Relaxed structures: amorphous SiO2/HfO2 with an oxide layer of 75% Ag and 25% Ge

Each slab has the added oxide between SiO2 below and HfO2 above. Learned potentials melted, quenched and relaxed it. DFT then relaxed only its middle, for up to 12 steps.

A slab (Ag6Ge2Hf24O103Si24), relaxed in r2SCAN:
159
Lattice="10.5 0 0 0 10.5 0 0 0 29" pbc="T T F"
O 5.884 4.93 5.497
O 6.747 2.186 5.584
O 7.482 9.965 5.65
O 4.007 6.961 5.782
O 6.456 7.503 5.795
O 4.28 2.982 5.947
O 2.08 8.963 5.99
O 2.395 1.121 6.066
O 1.711 3.65 6.15
O 1.597 6.34 6.119
Si 5.82 3.424 6.153
Si 5.43 6.338 6.225
Si 7.099 0.85 6.45
Si 2.645 7.499 6.471
O 8.898 7.745 6.508
Si 7.484 8.54 6.462
Si 2.865 2.581 6.587
O 9.919 5.189 6.569
Si 1.023 4.974 6.761
Si 1.762 10.338 6.821
O 0.201 0.15 7.15
O 5.765 0.5 7.35
Si 9.241 6.435 7.399
O 8.332 1.097 7.47
O 6.34 3.605 7.694
O 5.428 6.012 7.84
O 7.07 8.876 8.01
O 7.943 5.783 8.09
O 2.886 7.628 8.076
O 3.097 2.569 8.186
Si 9.657 0.679 8.28
O 2.472 10.2 8.264
O 1.308 4.886 8.363
Si 6.574 5.019 8.477
O 10.321 6.966 8.52
Si 6.027 9.979 8.6
Si 3.154 8.936 8.998
O 10.076 2.051 9.075
O 4.735 9.194 9.128
Si 0.432 5.722 9.459
O 9.615 10.286 9.652
O 6.64 0.315 9.827
Si 2.85 2.455 9.805
O 9.87 4.558 9.991
O 6.545 4.775 10.041
Si 10.434 3.049 10.256
O 1.529 3.22 10.338
O 2.702 0.971 10.458
O 2.468 8.865 10.454
O 4.039 3.2 10.602
O 1.191 6.273 10.768
Si 9.761 0.451 11.18
Si 6.89 0.837 11.339
O 6.956 2.458 11.327
Si 2.231 10.203 11.355
O 9.939 2.083 11.475
Si 6.743 4.062 11.479
O 8.305 0.166 11.842
O 0.648 10.322 11.8
Si 3.978 3.749 12.15
O 8.012 4.725 12.195
O 5.703 0.347 12.281
O 5.429 4.466 12.341
O 2.774 4.829 12.321
Si 1.418 5.729 12.297
O 3.175 10.054 12.646
O 0.094 4.842 12.706
O 3.858 2.596 13.24
Si 4.717 9.987 13.235
O 5.263 8.475 13.331
Si 9.078 5.009 13.368
O 1.534 6.816 13.466
Ag 3.524 7.376 13.686
Ag 7.077 7.557 13.777
O 8.823 6.45 14.049
Ag 0.942 1.735 14.25
O 9.06 3.846 14.485
O 9.205 1.128 14.642
O 4.6 0.169 14.684
Ag 1.126 4.539 14.959
Hf 4.478 2.06 15.102
O 6.373 2.649 15.207
Ag 0.076 7.366 15.188
O 2.487 2.726 15.523
Hf 8.227 2.656 15.778
O 0.627 9.749 15.874
Ge 9.519 10.431 15.884
O 8.226 9.271 16.148
Ag 6.726 6.226 16.222
O 4.097 1.607 17.074
O 9.231 1.201 17.158
O 8.739 4.029 17.233
O 0.973 4.527 17.299
O 3.2 7.941 17.29
O 3.394 4.639 17.393
O 6.561 0.669 17.491
O 6.036 4.457 17.469
O 0.626 7.689 17.492
O 6.174 8.143 17.487
Hf 2.422 2.737 17.579
Hf 1.84 9.51 17.606
O 1.326 0.989 17.728
Ge 7.244 9.567 17.697
Hf 2.229 6.229 17.835
O 8.713 9.393 18.747
O 3.638 9.931 18.739
Hf 5.044 1.066 18.831
Hf 7.473 4.352 18.8
Hf 10.281 4.388 18.866
Hf 4.712 8.17 18.883
Hf 10.152 1.167 18.98
Hf 4.652 4.54 18.986
O 8.92 5.995 18.995
Hf 9.871 7.771 19.072
O 3.686 2.728 19.206
O 3.666 6.368 19.245
O 0.774 9.561 19.348
O 1.001 2.766 19.372
O 8.995 2.807 19.363
O 6.23 2.824 19.469
O 6.26 5.923 19.519
O 0.969 6.112 19.465
O 6.097 9.696 19.477
O 5.007 0.936 21.092
O 10.256 0.938 21.09
O 5.003 4.425 21.094
O 10.252 4.426 21.1
O 5.005 7.926 21.087
O 10.254 7.924 21.089
O 2.28 0.929 21.28
O 7.531 0.932 21.288
O 2.277 4.425 21.294
O 7.528 4.429 21.297
O 2.276 7.922 21.278
O 7.528 7.93 21.285
Hf 1.161 2.676 21.58
Hf 6.412 2.68 21.582
Hf 1.16 6.173 21.579
Hf 6.413 6.178 21.576
Hf 1.165 9.676 21.567
Hf 6.415 9.68 21.575
Hf 3.746 0.925 22.671
Hf 9 0.93 22.674
Hf 3.748 4.423 22.677
Hf 8.996 4.428 22.683
Hf 3.745 7.923 22.666
Hf 8.997 7.929 22.672
O 5.036 6.177 23.043
O 5.036 9.677 23.038
O 10.288 9.68 23.034
O 2.597 2.671 23.106
O 5.036 2.678 23.051
O 7.849 2.678 23.11
O 10.288 2.675 23.053
O 2.598 6.178 23.102
O 7.847 6.184 23.105
O 10.287 6.18 23.05
O 2.598 9.674 23.092
O 7.849 9.679 23.103

A slab (Ag6Ge2Hf24O103Si24), relaxed in r2SCAN:
159
Lattice="10.5 0 0 0 10.5 0 0 0 29" pbc="T T F"
O 0.84 8.941 5.312
O 9.098 7.178 5.555
O 5.346 7.885 5.631
O 3.725 9.862 5.575
O 8.989 4.465 5.817
O 6.382 10.398 5.766
O 1.665 0.791 5.879
O 8.192 1.866 5.972
O 2.261 3.598 6.043
O 4.191 5.452 6.008
O 6.791 5.821 6.032
Si 2.143 9.735 6.016
Si 9.937 8.491 6.091
Si 5.168 9.394 6.199
O 8.937 9.77 6.181
Si 8.383 5.905 6.301
Si 5.375 6.476 6.43
Si 7.77 0.373 6.48
Si 1.586 2.216 6.641
Si 9.028 3.075 6.669
O 0.037 2.566 6.847
Si 2.922 4.879 6.835
O 1.899 6.135 7.074
O 2.336 8.826 7.378
O 10.449 7.977 7.546
O 5.347 9.317 7.828
O 8.534 5.994 7.926
Si 1.474 7.513 7.854
O 2.355 1.893 8.028
O 5.153 6.781 8.027
O 7.542 0.557 8.075
O 8.458 3.424 8.167
O 3.437 4.273 8.266
Si 5.214 8.133 8.942
Si 8.52 4.809 9.037
Si 2.932 2.97 9.081
O 1.571 7.209 9.424
Si 7.436 0.734 9.671
O 4.253 2.226 9.672
O 3.883 8.347 9.786
O 9.905 4.883 9.865
O 6.419 8.022 10.038
O 5.94 0.218 10.122
O 7.312 4.994 10.109
O 1.923 3.232 10.289
O 8.7 10.447 10.262
O 7.45 2.165 10.504
Si 4.697 1.107 10.721
O 0.1 8.882 10.761
Si 1.127 7.651 10.91
O 0.483 1.125 10.983
O 3.536 0.056 11.131
Si 10.029 10.335 11.182
Si 3.649 8.947 11.26
Si 10.216 5.043 11.453
Si 1.236 2.474 11.585
Si 7.354 5.195 11.728
O 0.702 6.301 11.674
Si 6.358 8.023 11.67
O 2.328 8.26 11.817
O 5.259 1.861 12.046
Si 6.837 2.284 12.024
O 0.156 3.621 12.049
O 8.856 5.493 12.204
O 6.477 6.48 12.171
O 4.897 8.525 12.201
O 7.411 9.031 12.321
O 6.88 3.834 12.478
O 2.228 2.176 12.767
O 9.636 10.262 12.759
O 7.517 1.214 13.023
Si 8.093 10.195 13.251
Ag 2.379 0.38 13.732
Ag 4.816 1.855 14.747
Ag 4.449 7.744 14.694
O 2.674 9.037 14.736
O 7.892 9.781 14.763
Ag 5.776 5.416 15.455
Ag 2.39 2.355 15.959
O 4.715 3.695 16.041
Ag 2.88 5.108 16.015
O 6.111 7.425 16.132
O 4.566 0.106 16.21
O 9.298 7.362 16.35
Hf 7.804 8.585 16.308
Ge 2.992 9.738 16.298
O 1.662 0.297 16.757
O 3.529 8.673 17.631
O 8.803 9.749 17.612
O 1.566 5.874 17.685
O 6.429 1.992 17.967
O 3.918 2.073 17.986
O 9.232 2.144 18.049
O 6.599 5.486 18.016
O 4.113 5.572 17.998
Hf 10.448 7.038 17.958
O 6.402 9.078 17.982
O 1.102 2.405 18.061
Hf 5.163 0.417 18.183
Hf 10.476 0.377 18.186
Hf 5.13 3.76 18.215
O 9.587 5.091 18.174
O 0.782 8.907 18.192
Hf 5.28 7.207 18.252
Ge 10.261 3.533 18.751
O 8.875 7.35 19.276
O 3.654 0.143 19.517
Hf 7.775 1.98 19.52
Hf 2.566 2.051 19.49
Hf 7.901 5.467 19.514
Hf 2.593 5.619 19.466
Hf 2.399 8.928 19.474
Hf 7.852 9.16 19.516
O 3.656 3.812 19.704
O 3.738 7.362 19.706
O 9.026 0.282 19.832
O 6.427 0.275 19.932
O 1.174 0.365 19.872
O 6.418 3.747 19.911
O 6.442 7.271 19.929
O 8.936 3.658 20.02
O 1.108 3.921 19.952
O 1.162 7.163 19.958
O 2.302 2.026 21.614
O 7.551 2.038 21.606
O 2.304 5.532 21.613
O 7.554 5.524 21.605
O 2.3 9.029 21.613
O 7.548 9.025 21.605
O 5.024 2.031 21.8
O 10.276 2.031 21.8
O 5.027 5.529 21.798
O 10.279 5.532 21.805
O 5.023 9.031 21.801
O 10.274 9.031 21.8
Hf 0.893 0.28 22.096
Hf 6.14 0.28 22.089
Hf 0.896 3.78 22.096
Hf 6.147 3.78 22.091
Hf 0.895 7.281 22.098
Hf 6.143 7.28 22.088
Hf 3.562 2.028 23.196
Hf 8.809 2.03 23.19
Hf 3.564 5.528 23.194
Hf 8.808 5.527 23.192
Hf 3.558 9.028 23.197
Hf 8.807 9.028 23.189
O 2.267 0.279 23.568
O 4.71 0.28 23.621
O 7.517 0.281 23.554
O 9.957 0.279 23.618
O 2.273 3.781 23.566
O 4.714 3.779 23.619
O 7.52 3.782 23.567
O 9.961 3.778 23.62
O 2.27 7.281 23.569
O 4.712 7.278 23.617
O 7.518 7.277 23.558
O 9.959 7.281 23.621

A slab (Ag6Ge2Hf24O103Si24), relaxed in r2SCAN:
159
Lattice="10.5 0 0 0 10.5 0 0 0 29" pbc="T T F"
O 9.739 0.756 5.363
O 1.187 9.284 5.493
O 9.006 8.667 5.691
O 8.738 3.546 5.79
O 8.251 6.157 5.775
Si 10.173 9.781 5.949
O 3.973 8.956 6.092
O 6.047 0.08 6.208
O 2.245 6.961 6.15
Si 9.345 2.083 6.274
O 5.645 2.652 6.3
O 3.972 4.904 6.299
O 6.487 8.022 6.361
Si 2.411 8.58 6.365
Si 8.047 7.609 6.488
Si 8.325 4.835 6.712
O 3.032 2.526 6.818
Si 5.438 9.182 6.768
O 0.265 2.458 6.94
Si 4.377 3.445 6.931
Si 6.451 1.424 7.012
O 8.058 1.578 7.134
Si 2.793 5.747 7.078
Si 1.647 2.975 7.572
O 1.712 4.614 7.55
O 6.914 4.845 7.559
O 10.213 9.863 7.57
O 9.506 5.06 7.824
O 2.159 9.079 7.901
O 8.411 7.379 8.097
O 3.34 6.514 8.391
O 5.422 9.258 8.411
O 5.941 1.275 8.545
O 4.755 3.789 8.492
O 0.404 7.352 8.494
Si 0.667 8.96 8.514
Si 9.608 6.411 8.723
Si 6.05 4.673 8.94
O 1.731 2.239 9.002
Si 5.94 10.394 9.419
O 7.035 3.67 9.748
O 5.356 5.819 9.863
Si 3.702 6.018 9.884
O 0.704 9.717 9.889
O 7.438 10.037 9.944
O 2.879 4.633 10.145
Si 2.563 3.033 10.294
O 9.38 5.915 10.268
O 3.877 2.147 10.427
O 5.074 0.051 10.785
O 3.309 7.181 10.945
O 8.286 1.7 11.172
Si 7.301 3.019 11.197
Si 8.015 0.068 11.367
Si 0.468 9.938 11.435
Si 4.74 1.44 11.572
O 10.227 3.73 11.677
Si 9.265 5.035 11.662
O 9.371 9.648 11.673
O 0.562 0.989 11.803
O 2.034 2.977 11.83
O 5.948 2.479 11.872
O 7.84 4.328 11.997
O 1.485 8.902 12.155
Si 2.487 7.582 12.308
Si 0.593 2.523 12.395
O 1.552 6.263 12.567
O 7.052 10.297 12.613
O 9.518 6.121 12.859
O 4.085 1.186 13.041
Ag 8.717 8.355 13.531
O 3.43 7.741 13.596
Ag 5.331 8.922 13.631
Si 0.409 6.205 13.741
O 0.346 2.329 13.968
Ag 3.756 5.364 14.097
Ag 7.805 0.967 14.156
Ge 4.258 2.154 14.511
Ag 0.189 10.339 14.49
O 0.507 4.902 14.629
O 0.577 7.505 14.665
O 5.76 2.964 14.828
O 2.925 3.231 14.799
O 7.097 8.351 14.997
O 2.335 9.818 15.19
Hf 1.08 3.366 15.681
Hf 2.226 7.989 15.834
O 4.423 1.108 15.947
O 8.188 2.03 15.892
O 3.515 6.401 16.126
Ge 7.678 9.177 16.362
O 9.298 9.927 16.378
O 1.121 1.359 16.561
Hf 6.283 2.245 16.694
Hf 2.878 0.283 16.914
O 6.796 0.067 17.101
Hf 9.585 1.355 17.086
O 1.753 4.627 17.172
O 10.2 3.303 17.329
O 1.077 8.453 17.391
O 3.667 8.978 17.35
O 4.519 3.426 17.518
O 7.201 3.835 17.562
Hf 3.588 5.181 17.655
Ag 7.34 6.044 17.782
O 7.569 8.273 17.891
O 3.215 1.034 18.731
O 8.617 1.331 18.817
O 6.062 1.628 18.895
Hf 0.566 4.361 18.911
O 4.145 6.56 18.915
O 0.312 6.271 18.978
Hf 7.446 10.049 19.066
Hf 0.427 8.197 19.248
Hf 4.039 8.437 19.26
Hf 4.232 2.561 19.396
Hf 7.522 3.115 19.397
O 2.51 4.001 19.602
O 9.294 9.324 19.73
O 9.263 4.06 19.825
O 2.208 8.996 19.827
O 5.731 9.396 19.814
O 5.771 3.988 19.916
O 0.524 2.745 21.476
O 4.049 2.746 21.479
O 7.537 2.744 21.482
O 0.539 7.996 21.474
O 4.059 7.998 21.472
O 7.549 7.995 21.477
O 0.54 0.024 21.667
O 4.045 0.025 21.665
O 7.543 0.025 21.674
O 0.541 5.271 21.674
O 4.047 5.273 21.675
O 7.543 5.274 21.68
Hf 2.292 4.165 21.959
Hf 5.795 4.16 21.968
Hf 9.289 4.159 21.965
Hf 2.293 9.415 21.952
Hf 5.795 9.411 21.956
Hf 9.291 9.41 21.958
Hf 0.536 1.497 23.059
Hf 4.041 1.496 23.06
Hf 7.539 1.497 23.067
Hf 0.545 6.749 23.06
Hf 4.05 6.751 23.06
Hf 7.547 6.751 23.067
O 2.284 2.795 23.426
O 5.789 2.793 23.445
O 9.283 2.794 23.443
O 2.3 8.049 23.423
O 5.8 8.047 23.435
O 9.296 8.046 23.437
O 2.29 0.356 23.477
O 5.787 0.35 23.483
O 9.292 0.351 23.485
O 2.296 5.609 23.483
O 5.794 5.605 23.491
O 9.298 5.603 23.489

A slab (Ag6Ge2Hf24O103Si24), relaxed in r2SCAN:
159
Lattice="10.5 0 0 0 10.5 0 0 0 29" pbc="T T F"
O 8.508 2.124 5.499
O 2.84 7.321 5.549
O 8 7.351 5.509
O 0.157 7.94 5.466
O 0.565 1.267 5.653
O 5.884 2.443 5.738
O 5.411 6.386 5.714
O 2.162 9.77 5.663
O 3.276 1.653 5.869
O 7.429 4.682 5.867
O 9.048 9.944 5.864
Si 1.643 8.293 6.046
Si 9.534 1 6.131
Si 9.2 8.319 6.115
Si 7.337 3.072 6.172
Si 6.974 6.236 6.185
Si 1.981 0.748 6.278
Si 3.934 6.487 6.408
O 3.195 5.057 6.633
Si 4.66 1.943 6.688
O 4.979 0.571 7.504
O 1.437 8.235 7.643
O 9.583 1.3 7.735
O 9.196 7.953 7.718
O 7.467 2.858 7.78
O 4.41 3.12 7.777
O 7.012 6.582 7.786
O 4.149 7.168 7.85
O 1.915 0.639 7.924
Si 3.121 4.091 7.921
O 1.792 3.168 8.053
O 7.395 0.229 8.35
Si 8.22 1.629 8.538
Si 8.152 7.243 8.747
Si 5.835 0.018 8.757
Si 1.863 1.843 9.015
O 5.352 9.023 9.127
Si 1.405 8.273 9.224
O 3.136 4.945 9.272
Si 4.301 7.811 9.312
O 8.663 6.035 9.705
O 0.901 6.828 9.782
O 7.7 8.389 9.806
O 2.915 8.506 9.772
O 0.446 9.369 9.938
O 3.197 1.887 9.969
O 8.468 2.131 10.027
O 5.769 0.935 10.08
O 0.662 1.84 10.081
O 4.626 6.628 10.436
Si 3.633 5.332 10.748
Si 8.603 5.766 11.313
O 4.191 3.942 11.421
Si 0.971 6.554 11.384
Si 7.704 8.605 11.416
Si 3.563 2.409 11.482
Si 8.371 2.695 11.537
O 8.001 4.284 11.592
Si 0.191 9.368 11.556
Si 6.04 0.771 11.665
Si 0.714 1.78 11.71
O 2.37 5.797 11.678
O 10.15 5.737 11.849
O 9.095 9.322 11.852
O 6.526 9.679 11.883
O 7.762 7.041 11.982
O 0.9 8.011 12.126
O 0.77 0.232 12.157
O 4.61 1.379 12.22
O 7.21 1.77 12.209
O 2.1 2.475 12.234
O 9.836 2.472 12.226
O 0.651 9.464 14.646
Ag 9.059 9.982 14.695
Ag 5.915 6.694 14.832
Ag 0.066 7.43 14.784
O 7.076 4.838 14.971
O 4.036 7.875 15.447
Ag 5.528 9.317 15.423
O 7.246 0.044 15.553
Ag 2.285 3.881 15.712
O 4.187 2.279 15.874
Hf 5.523 3.776 16.066
O 4.205 5.252 16.103
O 9.951 5.904 16.063
O 7.389 2.682 16.345
Hf 8.344 4.716 16.529
Hf 0.86 9.907 16.515
O 0.19 1.27 16.55
Ge 7.265 1.051 16.997
Ag 7.437 7.787 17.049
Hf 3.687 6.944 17.154
O 2.594 0.093 17.328
O 1.911 5.674 17.451
O 9.769 8.764 17.465
O 6.592 5.06 17.55
O 1.894 8.226 17.636
O 9.647 3.467 17.678
O 5.75 0.451 17.779
Hf 3.829 1.653 17.854
O 5.334 3.008 17.942
Hf 0.26 6.809 17.875
O 5.315 8.028 17.887
O 2.029 2.837 17.962
Ge 0.34 2.102 18.128
O 8.423 0.722 18.268
O 8.82 6.009 18.287
O 0.498 0.475 19.038
O 3.994 5.662 18.962
Hf 2.276 4.554 19.241
Hf 5.472 9.458 19.244
Hf 5.59 4.403 19.282
Hf 2.24 9.62 19.295
Hf 9.257 9.691 19.274
O 3.869 0.383 19.481
Hf 9.277 4.46 19.459
O 0.524 5.657 19.546
O 7.424 8.834 19.71
O 0.334 3.07 19.802
O 3.843 3.249 19.842
O 7.445 3.598 19.836
O 3.772 8.402 19.849
O 0.394 8.473 19.805
O 2.148 4.434 21.463
O 5.645 4.441 21.461
O 9.147 4.435 21.459
O 2.149 9.683 21.462
O 5.646 9.69 21.459
O 9.143 9.686 21.46
O 9.146 7.158 21.65
O 2.146 1.905 21.655
O 5.645 1.913 21.653
O 9.147 1.908 21.655
O 2.146 7.155 21.657
O 5.646 7.163 21.66
Hf 0.397 3.022 21.945
Hf 3.895 3.026 21.944
Hf 7.397 3.026 21.942
Hf 0.397 8.272 21.942
Hf 3.895 8.275 21.947
Hf 7.397 8.277 21.943
Hf 2.146 0.436 23.047
Hf 5.645 0.44 23.043
Hf 9.145 0.437 23.045
Hf 2.145 5.686 23.048
Hf 5.645 5.689 23.048
Hf 9.146 5.688 23.042
O 0.396 4.392 23.416
O 3.897 4.394 23.419
O 7.396 4.394 23.416
O 0.394 9.642 23.413
O 3.897 9.644 23.42
O 7.396 9.644 23.418
O 0.396 1.583 23.474
O 3.895 1.585 23.471
O 7.395 1.587 23.468
O 0.393 6.834 23.471
O 3.894 6.835 23.475
O 7.399 6.837 23.47

A slab (Ag6Ge2Hf24O103Si24), relaxed in r2SCAN:
159
Lattice="10.5 0 0 0 10.5 0 0 0 29" pbc="T T F"
O 2.934 7.616 5.322
O 2.021 5.082 5.475
O 2.283 10.496 5.69
O 10.009 3.853 5.841
O 4.697 5.555 5.88
Si 3.159 6.142 6.006
O 1.854 2.555 6.095
O 7.084 4.106 6.096
Si 2.674 8.983 6.204
Si 1.091 3.98 6.274
O 6.705 0.15 6.454
Si 2.622 1.268 6.674
O 4.266 1.364 6.662
Si 8.585 3.684 6.687
O 9.384 10.019 6.651
Si 6.032 5.204 6.77
O 4.204 9.258 6.781
O 8.49 2.088 7.031
O 6.965 6.523 7.023
O 1.292 8.655 7.035
Si 5.177 0.056 7.061
Si 8.154 0.487 7.182
O 9.471 7.399 7.254
Si 10.236 8.835 7.447
O 2.877 6.383 7.593
O 1.141 4.42 7.84
O 8.774 4.814 7.868
Si 8.352 6.4 7.886
O 2.164 1.002 8.233
O 5.543 4.683 8.244
O 5.476 10.496 8.624
Si 2.068 5.465 8.656
O 8.065 0.122 8.76
O 10.206 9.215 9.027
O 3.938 2.668 9.09
Si 4.617 4.104 9.441
O 8.036 6.91 9.363
Si 2.795 1.638 9.577
O 1.067 6.351 9.561
O 3.259 4.969 9.651
Si 9.111 10.074 9.853
Si 5.164 0.149 10.209
O 3.58 0.499 10.408
O 1.583 2.228 10.475
O 9.817 0.782 10.633
O 5.601 3.913 10.707
O 6.059 1.34 10.834
Si 8.323 7.434 10.842
O 8.36 9.081 10.908
Si 0.838 6.843 11.085
O 5.37 9.323 11.135
O 1.553 8.293 11.286
O 9.758 6.96 11.37
Si 0.525 1.473 11.453
Si 6.222 2.734 11.648
O 7.167 6.827 11.755
O 7.805 2.898 11.947
O 1.35 5.742 12.13
O 1.358 0.339 12.241
O 10.369 2.519 12.483
Si 1.781 9.287 12.549
O 3.951 5.5 12.706
Si 4.978 9.224 12.725
O 3.365 9.368 12.895
O 5.44 2.776 13.077
Si 8.942 3.008 13.101
Si 2.453 5.629 13.299
Si 6.697 6.749 13.297
O 5.556 7.891 13.44
O 9.067 4.535 13.556
O 5.555 10.479 13.563
O 6.352 5.297 13.837
O 0.862 8.861 13.78
Ag 9.089 9.123 13.762
O 2.459 4.204 14.132
Ag 3.603 1.111 14.165
Hf 4.623 4.383 14.227
O 8.011 7.138 14.226
O 2.474 6.863 14.33
O 8.626 2.043 14.403
Ge 8.919 5.696 14.849
Ag 6.66 2.325 15.065
O 0.024 6.237 15.052
Ag 6.644 10.041 15.22
Ag 10.207 0.775 15.331
O 4.659 2.62 15.537
Ag 1.707 2.809 15.556
Hf 1.216 7.732 15.563
O 10.122 9.053 15.936
O 2.658 9.379 15.896
O 4.431 5.329 15.986
O 8.203 5.158 16.326
Ge 2.145 0.52 16.419
O 7.563 9.957 17.01
O 3.833 0.73 17.129
O 6.544 2.211 17.476
O 2.332 7.32 17.451
O 10.291 7.026 17.623
O 2.766 3.773 17.709
Hf 3.865 5.762 17.74
Hf 9.198 8.825 17.677
O 9.733 0.452 17.773
Hf 4.53 2.567 17.753
O 10.263 3.976 17.872
Hf 3.58 9.183 17.895
O 4.901 7.528 17.957
O 1.736 10.389 18.058
Hf 8.947 5.494 18.167
Hf 7.906 1.02 18.299
O 7.818 7.41 18.271
O 5.162 4.413 18.624
O 5.214 9.912 18.896
Hf 1.222 4.022 19.156
Hf 1.111 7.32 19.264
Hf 6.258 8.128 19.335
O 10.443 8.977 19.334
Hf 0.401 0.536 19.512
O 2.508 5.661 19.504
O 7.58 9.939 19.627
O 4.449 1.917 19.703
O 9.242 1.898 19.685
O 1.65 2.158 19.747
O 2.858 8.662 19.7
O 7.735 4.983 19.793
O 10.339 5.71 19.834
Hf 5.89 4.337 20.503
Hf 5.779 0.51 20.613
O 5.028 6.25 20.599
O 6.78 2.423 20.725
O 7.388 7.456 20.97
O 1.821 0.204 21.2
O 5.348 8.896 21.202
O 9.831 0.179 21.324
O 1.456 4.06 21.326
O 1.675 7.32 21.34
Hf 3.032 2.068 21.462
Hf 8.638 1.925 21.614
O 4.08 3.886 21.615
Hf 2.975 5.681 21.64
Hf 8.671 5.748 21.58
O 9.717 7.538 21.578
Hf 3.263 9.105 21.649
O 9.326 3.844 21.819
O 4.259 0.529 21.887
O 7.331 0.341 21.983
Hf 8.334 9.048 21.985
O 6.762 5.261 22.36
Hf 5.888 7.125 22.439
O 3.893 7.271 22.7
Hf 0.639 0.278 22.913
Hf 0.463 3.893 23.02
Hf 0.578 7.431 23.039
O 1.851 2.11 23.125
O 9.847 1.928 23.307
O 1.844 5.535 23.348
O 1.932 9.156 23.279
O 9.867 5.719 23.36
O 7.164 8.251 23.39
O 9.905 9.188 23.464

A slab (Ag6Ge2Hf24O103Si24), relaxed in r2SCAN:
159
Lattice="10.5 0 0 0 10.5 0 0 0 29" pbc="T T F"
O 0.076 7.246 5.362
O 2.615 6.814 5.538
O 3.907 4.44 5.943
O 7.717 6.801 5.891
O 5.443 2.107 6.029
O 1.752 9.341 6.004
O 6.523 4.466 6.08
Si 1.427 7.761 6.114
O 3.986 0.092 6.188
O 5.176 6.732 6.181
Si 9.23 7.217 6.291
Si 3.738 6.014 6.371
O 6.92 10.473 6.374
Si 5.208 3.607 6.506
O 9.103 8.836 6.477
Si 6.545 5.991 6.647
Si 5.449 0.635 6.708
Si 2.524 10.424 6.936
Si 8.323 10.082 7.145
O 1.488 1.186 7.162
O 9.348 0.839 7.347
O 9.539 5.99 7.336
O 10.342 3.313 7.376
O 1.266 7.563 7.731
Si 0.108 1.765 7.856
O 3.376 6.123 7.956
O 5.057 3.62 8.122
Si 10.142 4.735 8.156
O 5.37 0.556 8.328
O 6.45 5.825 8.298
O 2.964 9.984 8.455
O 7.96 9.428 8.571
Si 2.001 6.512 8.727
O 1.083 5.178 8.767
Si 5.653 4.68 9.185
Si 4.172 0.146 9.333
O 9.182 4.403 9.41
O 0.274 1.686 9.45
O 3.756 1.621 9.86
O 6.726 3.942 10.14
O 2.587 6.823 10.175
Si 8.024 9.563 10.179
O 3.242 4.126 10.278
O 8.582 0.582 10.389
O 5.015 5.746 10.353
Si 8.219 4.309 10.688
O 4.036 9.68 10.668
O 8.851 8.284 10.761
O 1.439 10.217 10.766
Si 0.798 1.203 10.908
Si 3.472 5.622 10.855
Si 3.268 2.673 10.963
O 6.621 9.678 11.016
O 1.766 2.385 11.392
O 8.308 5.748 11.489
O 0.325 6.591 11.518
O 8.518 3.026 11.638
Si 2.699 9.675 11.641
Si 8.724 1.422 11.784
Si 9.287 7.094 11.829
O 10.265 1.176 12.149
O 4.191 2.568 12.29
O 3.054 5.725 12.399
Ag 6.049 6.296 12.485
O 2.422 8.324 12.46
Si 6.603 10.096 12.614
Ge 1.616 6.762 12.722
O 2.854 0.293 12.806
O 7.8 0.678 12.867
O 5.34 0.391 13.182
Si 4.027 1.289 13.306
O 9.259 7.615 13.321
O 6.715 8.671 13.332
O 1.14 6.425 14.315
O 6.184 6.381 14.718
O 3.602 1.751 14.766
Ge 6.66 8.056 14.996
Ag 3.166 8.796 14.976
O 8.77 5.535 15.149
Hf 9.901 7.11 15.265
O 5.106 3.716 15.649
Hf 7.061 4.589 15.584
Ag 0.47 0.431 15.736
O 5.33 8.926 15.698
O 8.184 8.334 15.814
O 1.097 8.737 15.8
Si 3.697 2.953 15.862
O 2.38 3.928 15.91
O 8.076 2.946 15.973
Ag 2.999 5.949 16.262
O 3.402 2.272 17.349
O 9.931 7.212 17.308
O 3.518 7.644 17.407
O 0.087 2.088 17.492
O 10.477 4.651 17.541
O 7.285 4.861 17.496
Hf 8.894 3.392 17.711
O 3.36 10.118 17.68
O 6.934 10.051 17.694
Hf 1.689 8.796 17.805
Hf 5.113 8.909 17.752
O 10.275 9.83 17.814
Hf 1.596 3.428 17.929
Hf 8.53 8.613 18.041
O 6.533 7.509 18.143
Ag 4.658 3.932 18.172
O 8.537 1.902 19.019
Hf 10.441 6.038 19.131
O 1.373 7.364 19.091
Hf 10.449 0.754 19.219
Hf 3.478 0.897 19.229
O 5.271 1.854 19.207
Ag 3.547 6.323 19.189
Hf 6.893 0.746 19.299
Hf 7.098 5.907 19.264
O 1.745 1.968 19.362
O 8.721 7.219 19.504
O 1.537 4.618 19.564
O 8.732 4.606 19.597
O 1.655 9.99 19.618
O 5.141 9.815 19.655
O 8.665 9.935 19.718
O 5.423 4.939 19.772
O 3.448 5.841 21.335
O 6.958 5.835 21.332
O 10.465 5.84 21.334
O 3.452 0.593 21.352
O 6.958 0.588 21.35
O 10.462 0.593 21.353
O 3.46 3.312 21.546
O 6.96 3.306 21.536
O 10.46 3.311 21.546
O 3.458 8.565 21.536
O 6.96 8.561 21.529
O 10.463 8.565 21.536
Hf 1.71 4.428 21.824
Hf 5.211 4.423 21.82
Hf 8.71 4.422 21.82
Hf 1.71 9.684 21.833
Hf 5.21 9.678 21.828
Hf 8.711 9.678 21.829
Hf 3.46 1.842 22.939
Hf 6.96 1.839 22.936
Hf 10.46 1.841 22.94
Hf 3.458 7.09 22.921
Hf 6.96 7.087 22.915
Hf 10.462 7.088 22.92
O 1.709 0.546 23.315
O 5.21 0.543 23.306
O 8.71 0.541 23.308
O 1.708 5.796 23.299
O 5.208 5.794 23.286
O 8.711 5.791 23.288
O 5.212 8.234 23.347
O 8.709 8.231 23.345
O 1.71 2.99 23.359
O 5.213 2.988 23.358
O 8.706 2.986 23.357
O 1.71 8.238 23.352
